Relaxed structures: Al0.625Ga0.375As0.25Sb0.75/InP on InP(001)

Each layer is strained to the substrate's lattice, and an alloy is one quasirandom cell.

A superlattice of the two layers (Al17As7Ga7In24P24Sb17), relaxed in r2SCAN:
96
Lattice="8.3226 0 0 0 8.3226 0 0 0 36.1058" pbc="T T T"
Al 4.16 4.161 0.801
Ga 8.319 4.161 0.76
Al 0.087 8.321 0.8
Al 4.062 8.321 0.878
As 2.035 8.321 2.32
Sb 6.275 8.32 2.334
Sb 2.045 4.162 2.352
Sb 6.274 4.162 2.386
Al 1.975 1.971 3.818
Al 1.975 6.351 3.825
Al 6.366 2.048 3.955
Al 6.366 6.273 3.961
As 0.052 2.04 5.374
Sb 4.129 2.04 5.357
As 0.052 6.28 5.381
Sb 4.129 6.282 5.369
Ga 0.036 4.155 6.73
Ga 0.072 0.004 6.837
Ga 4.149 4.155 6.87
Al 4.044 0.006 7.005
As 2.025 0.009 8.392
Sb 6.27 0.002 8.402
Sb 2.056 4.162 8.39
Sb 6.282 4.159 8.38
Ga 2.052 1.994 9.869
Al 2.056 6.355 9.865
Ga 6.257 2.071 9.979
Al 6.257 6.253 9.997
Sb 0.034 2.041 11.521
Sb 4.117 2.041 11.505
Sb 0.042 6.282 11.541
Sb 4.112 6.289 11.526
Ga 0.039 4.155 13.033
Al 4.132 4.159 13.073
Al 0.099 0.004 13.183
Al 4.046 0.008 13.209
Sb 6.281 4.159 14.618
As 2.046 0.004 14.692
Sb 6.259 0.005 14.676
Sb 2.051 4.158 14.678
Al 1.979 1.982 16.183
Al 1.979 6.341 16.177
Al 6.359 2.093 16.258
Al 6.359 6.232 16.251
As 0.028 2.063 17.681
Sb 4.149 2.068 17.681
As 0.028 6.26 17.676
Sb 4.149 6.254 17.676
In 0.029 4.163 19.283
In 0 8.321 19.317
In 4.137 4.162 19.462
In 4.171 8.321 19.49
P 6.29 4.161 20.828
P 2.034 4.161 20.877
P 2.04 8.321 20.873
P 6.293 8.321 20.877
In 6.272 2.092 22.338
In 6.272 6.228 22.339
In 2.056 2.078 22.352
In 2.056 6.243 22.354
P 4.168 2.082 23.794
P 4.168 6.238 23.795
P 8.322 2.082 23.85
P 8.322 6.238 23.851
In 0.002 4.16 25.322
In 4.163 4.16 25.286
In 0 8.322 25.319
In 4.165 8.322 25.282
P 2.092 4.16 26.78
P 6.235 4.16 26.779
P 2.091 8.321 26.78
P 6.234 8.321 26.779
In 2.084 2.081 28.261
In 6.24 2.079 28.255
In 2.084 6.238 28.261
In 6.24 6.24 28.255
P 4.166 2.083 29.735
P 8.32 2.083 29.736
P 4.165 6.237 29.735
P 8.32 6.237 29.736
In 4.176 4.16 31.216
In 8.309 4.16 31.226
In -0.001 8.321 31.211
In 4.161 8.321 31.202
P 2.088 4.16 32.675
P 6.235 4.16 32.729
P 2.087 8.321 32.679
P 6.235 8.322 32.682
In 2.089 2.084 34.149
In 2.089 6.236 34.149
In 6.231 2.054 34.188
In 6.231 6.266 34.187
P 0.017 2.066 35.641
P 0.017 6.254 35.639
P 4.141 2.062 35.694
P 4.141 6.258 35.693
